Relaxed structures: Pm-3n Cr3Si(110) on Fm-3m Cu(111)

2 cells of Cr3Si(110) on 10 of Cu(111), with [001] along [1-21]; the film is strained by −0.1% and −2.1% in the plane and +0.7% along its normal. The learned potential PET-MAD placed the film on the substrate, for up to three pairs of terminations. DFT then relaxed up to 6 Å on each side of the interface, with the rest of the substrate held and the rest of the film rigid, and the same atoms of each slab alone.

The interface (48 Cr, 60 Cu and 16 Si atoms), relaxed in r2SCAN+rVV10:
124
Lattice="0 4.3716 0 -12.6197 0 0 0 0 38.4" pbc="T T F"
Cu -11.357 0.724 7.355
Cu -8.833 0.724 7.355
Cu -6.309 0.724 7.355
Cu -3.785 0.724 7.355
Cu -1.261 0.724 7.355
Cu -10.095 2.909 7.355
Cu -7.571 2.909 7.355
Cu -5.047 2.909 7.355
Cu -2.523 2.909 7.355
Cu 0.001 2.909 7.355
Cu -10.096 1.452 9.382
Cu -7.572 1.452 9.382
Cu -5.048 1.452 9.382
Cu -2.524 1.452 9.382
Cu 0 1.452 9.382
Cu -11.358 3.638 9.382
Cu -8.834 3.638 9.382
Cu -6.31 3.638 9.382
Cu -3.786 3.638 9.382
Cu -1.262 3.638 9.382
Cu -12.615 0.002 11.415
Cu -10.091 0.002 11.415
Cu -7.567 0.002 11.415
Cu -5.043 0.002 11.415
Cu -2.519 0.002 11.415
Cu -11.353 2.188 11.415
Cu -8.829 2.188 11.415
Cu -6.305 2.188 11.415
Cu -3.781 2.188 11.415
Cu -1.257 2.188 11.415
Cu -8.891 0.711 13.407
Cu -6.269 0.767 13.375
Cu -4.978 2.897 13.407
Cu -7.601 2.952 13.376
Cu -11.402 0.723 13.518
Cu -3.733 0.717 13.475
Cu -10.137 2.902 13.475
Cu -2.469 2.909 13.519
Cu -1.236 0.713 13.585
Cu -0.014 2.899 13.584
Cu -7.615 1.479 15.255
Cu -6.253 3.664 15.254
Cu -10.079 1.413 15.511
Cu -5.006 1.395 15.496
Cu -8.861 3.58 15.498
Cu -3.79 3.6 15.512
Cu -2.515 1.49 15.604
Cu -11.352 3.675 15.602
Cu -12.613 1.52 15.812
Cu -1.254 3.706 15.812
Cu -7.419 0.146 17.144
Cu -6.442 2.332 17.144
Cu -2.999 0.129 17.59
Cu -10.858 2.318 17.588
Cu -9.757 0.129 17.694
Cu -4.103 2.312 17.692
Cu -12.166 0.104 17.859
Cu -1.695 2.287 17.863
Cu -5.309 0.128 18.269
Cu -8.55 2.316 18.271
Cr -7.789 0.126 19.414
Cr -1.449 0.101 19.367
Cr -12.405 2.288 19.366
Cr -6.066 2.311 19.413
Cr -10.109 1.19 20.106
Cr -3.74 1.237 20.103
Cr -10.116 3.424 20.105
Cr -3.746 3.375 20.104
Cr -12.466 0.117 20.755
Cr -6.14 0.121 20.787
Cr -7.715 2.307 20.787
Cr -1.39 2.302 20.755
Si -8.512 0.119 21.695
Si -2.186 0.117 21.681
Si -11.67 2.303 21.682
Si -5.343 2.304 21.694
Cr -10.889 0.118 22.456
Cr -4.56 0.118 22.452
Cr -9.296 2.305 22.453
Cr -2.967 2.304 22.456
Cr -6.927 1.212 23.247
Cr -0.617 1.21 23.243
Cr -6.928 3.397 23.247
Cr -0.618 3.397 23.243
Cr -9.316 0.118 24.039
Cr -2.998 0.118 24.037
Cr -10.857 2.305 24.037
Cr -4.539 2.304 24.04
Si -11.659 0.118 24.842
Si -5.35 0.118 24.842
Si -8.504 2.303 24.841
Si -2.194 2.303 24.841
Cr -7.714 0.117 25.64
Cr -1.404 0.117 25.64
Cr -12.452 2.306 25.642
Cr -6.142 2.306 25.642
Cr -10.083 1.21 26.417
Cr -3.773 1.21 26.417
Cr -10.083 3.398 26.418
Cr -3.773 3.398 26.418
Cr -12.457 0.119 27.217
Cr -6.147 0.119 27.217
Cr -7.711 2.304 27.22
Cr -1.401 2.304 27.22
Si -8.509 0.119 28.003
Si -2.199 0.119 28.003
Si -11.655 2.305 28.003
Si -5.345 2.305 28.003
Cr -10.824 0.119 28.809
Cr -4.514 0.119 28.809
Cr -9.342 2.306 28.808
Cr -3.032 2.306 28.808
Cr -6.927 1.211 29.574
Cr -0.618 1.211 29.574
Cr -6.928 3.397 29.574
Cr -0.618 3.397 29.574
Cr -9.256 0.119 30.402
Cr -2.946 0.119 30.402
Cr -10.909 2.305 30.403
Cr -4.599 2.305 30.403
Si -11.638 0.119 31.106
Si -5.328 0.119 31.106
Si -8.527 2.305 31.103
Si -2.217 2.305 31.103

The strained slab of Pm-3n Cr3Si(110) alone (48 Cr and 16 Si atoms), relaxed in r2SCAN+rVV10:
64
Lattice="0 4.3716 0 -12.6197 0 0 0 0 25.6" pbc="T T F"
Cr -7.803 0.123 6.901
Cr -1.433 0.122 6.892
Cr -12.417 2.308 6.892
Cr -6.045 2.304 6.901
Cr -10.071 1.245 7.716
Cr -3.777 1.179 7.716
Cr -10.072 3.364 7.715
Cr -3.778 3.43 7.716
Cr -6.159 0.119 8.244
Cr -7.691 2.304 8.244
Cr -12.467 0.119 8.265
Cr -1.383 2.305 8.265
Si -8.484 0.118 9.231
Si -2.175 0.118 9.232
Si -11.674 2.304 9.232
Si -5.365 2.304 9.231
Cr -10.881 0.119 9.993
Cr -4.585 0.118 9.996
Cr -9.264 2.304 9.997
Cr -2.968 2.304 9.993
Cr -6.925 1.211 10.788
Cr -0.615 1.212 10.786
Cr -6.924 3.397 10.788
Cr -0.615 3.397 10.786
Cr -9.313 0.118 11.58
Cr -3.005 0.118 11.579
Cr -10.845 2.305 11.58
Cr -4.537 2.305 11.581
Si -11.657 0.119 12.382
Si -5.347 0.119 12.382
Si -8.501 2.304 12.381
Si -2.192 2.304 12.381
Cr -7.711 0.118 13.18
Cr -1.402 0.118 13.18
Cr -12.449 2.306 13.181
Cr -6.139 2.306 13.181
Cr -10.08 1.21 13.957
Cr -3.77 1.21 13.957
Cr -10.08 3.399 13.957
Cr -3.77 3.399 13.957
Cr -12.454 0.119 14.757
Cr -6.144 0.119 14.757
Cr -7.708 2.304 14.76
Cr -1.398 2.304 14.76
Si -8.507 0.12 15.543
Si -2.197 0.12 15.543
Si -11.652 2.305 15.542
Si -5.343 2.305 15.542
Cr -10.821 0.119 16.349
Cr -4.511 0.119 16.349
Cr -9.339 2.306 16.347
Cr -3.03 2.306 16.347
Cr -6.925 1.211 17.113
Cr -0.615 1.211 17.113
Cr -6.925 3.397 17.114
Cr -0.615 3.397 17.114
Cr -9.253 0.119 17.942
Cr -2.943 0.119 17.942
Cr -10.906 2.305 17.943
Cr -4.597 2.305 17.943
Si -11.636 0.119 18.646
Si -5.326 0.119 18.646
Si -8.524 2.305 18.643
Si -2.214 2.305 18.643

The interface (48 Cr, 60 Cu and 16 Si atoms), relaxed in r2SCAN+rVV10:
124
Lattice="0 4.3716 0 -12.6197 0 0 0 0 38.4" pbc="T T F"
Cu -11.357 0.724 7.166
Cu -8.833 0.724 7.166
Cu -6.309 0.724 7.166
Cu -3.785 0.724 7.166
Cu -1.261 0.724 7.166
Cu -10.095 2.909 7.166
Cu -7.571 2.909 7.166
Cu -5.047 2.909 7.166
Cu -2.523 2.909 7.166
Cu 0.001 2.909 7.166
Cu -10.096 1.452 9.193
Cu -7.572 1.452 9.193
Cu -5.048 1.452 9.193
Cu -2.524 1.452 9.193
Cu 0 1.452 9.193
Cu -11.358 3.638 9.193
Cu -8.834 3.638 9.193
Cu -6.31 3.638 9.193
Cu -3.786 3.638 9.193
Cu -1.262 3.638 9.193
Cu -12.615 0.002 11.226
Cu -10.091 0.002 11.226
Cu -7.567 0.002 11.226
Cu -5.043 0.002 11.226
Cu -2.519 0.002 11.226
Cu -11.353 2.188 11.226
Cu -8.829 2.188 11.226
Cu -6.305 2.188 11.226
Cu -3.781 2.188 11.226
Cu -1.257 2.188 11.226
Cu -3.809 0.73 13.222
Cu -1.229 0.718 13.235
Cu -5.065 2.895 13.248
Cu -2.5 2.923 13.213
Cu -11.366 0.697 13.283
Cu -8.816 0.753 13.289
Cu -12.581 2.909 13.346
Cu -10.103 2.937 13.286
Cu -7.551 2.887 13.285
Cu -6.329 0.724 13.362
Cu -2.497 1.46 15.15
Cu -10.178 1.455 15.233
Cu -8.761 3.636 15.231
Cu -3.8 3.634 15.177
Cu -0.05 1.434 15.336
Cu -6.237 3.597 15.344
Cu -1.302 3.634 15.314
Cu -4.98 1.429 15.38
Cu -7.549 1.432 15.703
Cu -11.387 3.627 15.817
Cu -2.891 0.197 17.172
Cu -3.38 2.379 17.198
Cu -9.439 2.532 17.25
Cu -9.493 0.348 17.252
Cu -11.916 1.4 17.617
Cu -0.659 3.552 17.624
Cu -7.113 3.657 17.557
Cu -5.758 1.478 17.658
Cu -4.857 3.673 18.505
Si -7.892 1.433 18.608
Si -1.548 1.439 18.582
Cu -11.127 3.599 18.58
Cr -10.246 1.422 19.495
Cr -3.944 1.438 19.451
Cr -8.688 3.618 19.496
Cr -2.382 3.601 19.45
Cr -6.35 0.386 20.233
Cr -0.03 0.377 20.245
Cr -6.346 2.489 20.235
Cr -0.034 2.467 20.237
Cr -3.963 3.612 20.922
Cr -8.725 1.431 20.987
Cr -2.417 1.421 20.957
Cr -10.268 3.613 20.961
Si -11.06 1.426 21.822
Si -4.746 1.429 21.798
Si -7.904 3.617 21.808
Si -1.604 3.608 21.786
Cr -7.117 1.43 22.618
Cr -0.818 1.425 22.611
Cr -11.856 3.611 22.597
Cr -5.539 3.616 22.589
Cr -9.481 0.331 23.39
Cr -3.173 0.328 23.377
Cr -9.482 2.525 23.39
Cr -3.175 2.523 23.378
Cr -11.865 1.426 24.176
Cr -5.549 1.428 24.172
Cr -7.097 3.614 24.169
Cr -0.794 3.612 24.165
Si -7.907 1.427 24.985
Si -1.597 1.427 24.985
Si -11.062 3.612 24.984
Si -4.752 3.612 24.984
Cr -10.272 1.426 25.783
Cr -3.962 1.426 25.783
Cr -8.699 3.615 25.784
Cr -2.389 3.615 25.784
Cr -6.329 0.338 26.566
Cr -0.02 0.338 26.566
Cr -6.329 2.517 26.566
Cr -0.019 2.517 26.566
Cr -10.257 3.612 27.327
Cr -3.947 3.612 27.327
Cr -8.689 1.428 27.374
Cr -2.379 1.428 27.374
Si -11.071 1.428 28.125
Si -4.761 1.428 28.125
Si -7.893 3.614 28.114
Si -1.583 3.614 28.114
Cr -11.904 3.614 28.991
Cr -5.594 3.614 28.991
Cr -7.094 1.427 29.078
Cr -0.784 1.427 29.078
Cr -9.497 0.282 29.666
Cr -3.187 0.282 29.666
Cr -9.494 2.569 29.668
Cr -3.184 2.569 29.668
Cr -7.07 3.602 30.422
Cr -0.76 3.602 30.422
Cr -11.662 1.425 30.496
Cr -5.352 1.425 30.496
Si -11.041 3.61 31.31
Si -4.731 3.61 31.31

The strained slab of Pm-3n Cr3Si(110) alone (48 Cr and 16 Si atoms), relaxed in r2SCAN+rVV10:
64
Lattice="0 4.3716 0 -12.6197 0 0 0 0 25.92" pbc="T T F"
Si -7.941 1.422 6.634
Si -1.631 1.423 6.634
Cr -8.529 3.608 7.431
Cr -2.219 3.608 7.431
Cr -10.292 1.421 7.46
Cr -3.982 1.42 7.46
Cr -6.369 0.38 8.256
Cr -0.059 0.379 8.256
Cr -6.369 2.465 8.257
Cr -0.059 2.465 8.257
Cr -10.265 3.608 8.809
Cr -3.955 3.608 8.809
Cr -8.771 1.423 8.945
Cr -2.462 1.423 8.945
Si -11.064 1.423 9.795
Si -4.754 1.423 9.796
Si -7.936 3.609 9.8
Si -1.626 3.609 9.8
Cr -7.134 1.423 10.593
Cr -0.824 1.423 10.593
Cr -11.852 3.608 10.56
Cr -5.542 3.608 10.56
Cr -9.498 0.324 11.366
Cr -3.188 0.323 11.366
Cr -9.498 2.522 11.366
Cr -3.188 2.522 11.366
Cr -11.873 1.422 12.153
Cr -5.563 1.422 12.154
Cr -7.101 3.609 12.153
Cr -0.791 3.609 12.153
Si -7.916 1.423 12.96
Si -1.606 1.423 12.96
Si -11.071 3.608 12.959
Si -4.761 3.608 12.959
Cr -10.281 1.422 13.758
Cr -3.971 1.422 13.758
Cr -8.708 3.61 13.759
Cr -2.398 3.61 13.759
Cr -6.338 0.333 14.541
Cr -0.029 0.333 14.541
Cr -6.338 2.512 14.541
Cr -0.028 2.512 14.541
Cr -8.698 1.423 15.349
Cr -2.388 1.423 15.349
Cr -10.266 3.607 15.302
Cr -3.956 3.607 15.302
Si -11.08 1.424 16.1
Si -4.771 1.424 16.1
Si -7.902 3.61 16.089
Si -1.592 3.61 16.089
Cr -11.913 3.609 16.966
Cr -5.603 3.609 16.966
Cr -7.103 1.423 17.053
Cr -0.793 1.423 17.053
Cr -9.506 0.278 17.641
Cr -3.196 0.278 17.641
Cr -9.503 2.564 17.643
Cr -3.193 2.564 17.643
Cr -7.079 3.598 18.396
Cr -0.769 3.598 18.396
Cr -11.671 1.421 18.471
Cr -5.361 1.421 18.471
Si -11.05 3.606 19.285
Si -4.74 3.606 19.285

The interface (48 Cr, 60 Cu and 16 Si atoms), relaxed in r2SCAN+rVV10:
124
Lattice="0 4.3716 0 -12.6197 0 0 0 0 38.4" pbc="T T F"
Cu -11.357 0.724 7.404
Cu -8.833 0.724 7.404
Cu -6.309 0.724 7.404
Cu -3.785 0.724 7.404
Cu -1.261 0.724 7.404
Cu -10.095 2.909 7.404
Cu -7.571 2.909 7.404
Cu -5.047 2.909 7.404
Cu -2.523 2.909 7.404
Cu 0.001 2.909 7.404
Cu -10.096 1.452 9.432
Cu -7.572 1.452 9.432
Cu -5.048 1.452 9.432
Cu -2.524 1.452 9.432
Cu 0 1.452 9.432
Cu -11.358 3.638 9.432
Cu -8.834 3.638 9.432
Cu -6.31 3.638 9.432
Cu -3.786 3.638 9.432
Cu -1.262 3.638 9.432
Cu -12.615 0.002 11.464
Cu -10.091 0.002 11.464
Cu -7.567 0.002 11.464
Cu -5.043 0.002 11.464
Cu -2.519 0.002 11.464
Cu -11.353 2.188 11.464
Cu -8.829 2.188 11.464
Cu -6.305 2.188 11.464
Cu -3.781 2.188 11.464
Cu -1.257 2.188 11.464
Cu -11.356 0.73 13.532
Cu -8.84 0.729 13.514
Cu -6.304 0.724 13.514
Cu -3.78 0.725 13.502
Cu -1.248 0.732 13.501
Cu -12.618 2.911 13.502
Cu -10.095 2.91 13.513
Cu -7.557 2.915 13.514
Cu -5.041 2.916 13.533
Cu -2.53 2.918 13.502
Cu -7.585 1.436 15.541
Cu -5.032 1.44 15.545
Cu -2.503 1.47 15.525
Cu -11.37 3.628 15.545
Cu -8.817 3.62 15.537
Cu -1.277 3.659 15.528
Cu -12.612 1.496 15.581
Cu -10.115 1.464 15.611
Cu -6.284 3.646 15.61
Cu -3.786 3.681 15.584
Cu -12.601 0.054 17.518
Cu -6.289 2.076 17.533
Cu -3.798 2.232 17.512
Cu -10.11 4.269 17.525
Cu -8.772 2.163 17.64
Cu -1.312 2.184 17.615
Cu -7.631 4.349 17.625
Cu -2.471 4.37 17.631
Cu -11.363 2.167 17.864
Cu -5.047 4.336 17.866
Si -3.5 1.047 19.422
Si -9.805 1.108 19.422
Si -0.333 3.235 19.42
Si -6.648 3.292 19.421
Cr -1.018 1.047 20.031
Cr -7.331 1.109 20.039
Cr -2.814 3.231 20.031
Cr -9.121 3.296 20.038
Cr -11.38 2.172 20.945
Cr -5.073 2.171 20.946
Cr -11.382 4.358 20.946
Cr -5.072 4.356 20.945
Cr -8.961 1.094 21.665
Cr -2.651 1.063 21.661
Cr -1.182 3.25 21.66
Cr -7.492 3.28 21.665
Si -6.662 1.085 22.476
Si -0.354 1.073 22.473
Si -9.79 3.271 22.475
Si -3.48 3.258 22.472
Cr -10.595 1.081 23.288
Cr -4.284 1.077 23.287
Cr -12.17 3.263 23.287
Cr -5.858 3.266 23.287
Cr -8.226 2.176 24.069
Cr -1.916 2.168 24.067
Cr -8.226 4.362 24.068
Cr -1.917 4.354 24.067
Cr -12.168 1.078 24.863
Cr -5.859 1.078 24.863
Cr -10.595 3.266 24.86
Cr -4.285 3.266 24.86
Si -9.803 1.079 25.659
Si -3.493 1.079 25.659
Si -6.649 3.266 25.66
Si -0.339 3.266 25.66
Cr -7.453 1.08 26.448
Cr -1.143 1.08 26.448
Cr -9.001 3.265 26.448
Cr -2.691 3.265 26.448
Cr -11.383 2.171 27.241
Cr -5.073 2.171 27.241
Cr -11.382 4.359 27.241
Cr -5.072 4.359 27.241
Cr -9.007 1.078 28.017
Cr -2.697 1.078 28.017
Cr -7.447 3.265 28.014
Cr -1.137 3.265 28.014
Si -6.634 1.079 28.776
Si -0.324 1.079 28.776
Si -9.821 3.265 28.775
Si -3.511 3.265 28.775
Cr -10.633 1.078 29.777
Cr -4.323 1.078 29.777
Cr -12.13 3.264 29.777
Cr -5.82 3.264 29.777
Cr -8.227 2.176 30.282
Cr -1.917 2.176 30.282
Cr -8.225 4.348 30.285
Cr -1.915 4.348 30.285
Cr -12.201 1.078 31.076
Cr -5.891 1.078 31.076
Cr -10.559 3.263 31.078
Cr -4.249 3.263 31.078

The strained slab of Pm-3n Cr3Si(110) alone (48 Cr and 16 Si atoms), relaxed in r2SCAN+rVV10:
64
Lattice="0 4.3716 0 -12.6197 0 0 0 0 25.6" pbc="T T F"
Si -9.785 1.081 6.97
Si -3.475 1.081 6.97
Si -6.674 3.267 6.969
Si -0.364 3.267 6.969
Cr -7.41 1.081 7.612
Cr -1.1 1.081 7.612
Cr -9.049 3.267 7.611
Cr -2.739 3.267 7.611
Cr -11.385 2.174 8.466
Cr -5.075 2.174 8.466
Cr -11.385 4.36 8.466
Cr -5.075 4.36 8.466
Cr -8.956 1.081 9.235
Cr -2.646 1.081 9.235
Cr -7.503 3.267 9.235
Cr -1.194 3.267 9.235
Si -6.654 1.081 10.038
Si -0.344 1.081 10.038
Si -9.806 3.267 10.037
Si -3.496 3.267 10.037
Cr -12.165 3.267 10.85
Cr -5.855 3.267 10.85
Cr -10.605 1.081 10.85
Cr -4.295 1.081 10.85
Cr -8.229 2.174 11.63
Cr -1.92 2.174 11.63
Cr -8.23 4.36 11.63
Cr -1.92 4.36 11.63
Cr -12.172 1.08 12.426
Cr -5.862 1.08 12.426
Cr -10.598 3.268 12.423
Cr -4.288 3.268 12.423
Si -9.806 1.081 13.223
Si -3.496 1.081 13.223
Si -6.652 3.268 13.223
Si -0.342 3.268 13.223
Cr -7.457 1.082 14.012
Cr -1.147 1.082 14.012
Cr -9.005 3.267 14.011
Cr -2.695 3.267 14.011
Cr -11.386 2.173 14.805
Cr -5.077 2.173 14.805
Cr -11.385 4.361 14.804
Cr -5.075 4.361 14.804
Cr -9.01 1.08 15.58
Cr -2.7 1.08 15.58
Cr -7.45 3.267 15.577
Cr -1.141 3.267 15.577
Si -6.637 1.081 16.339
Si -0.327 1.081 16.339
Si -9.824 3.267 16.338
Si -3.514 3.267 16.338
Cr -10.636 1.08 17.341
Cr -4.326 1.08 17.341
Cr -12.133 3.266 17.341
Cr -5.823 3.266 17.341
Cr -8.23 2.179 17.846
Cr -1.92 2.179 17.846
Cr -8.228 4.35 17.848
Cr -1.919 4.35 17.848
Cr -12.204 1.08 18.64
Cr -5.894 1.08 18.64
Cr -10.562 3.265 18.641
Cr -4.252 3.265 18.641
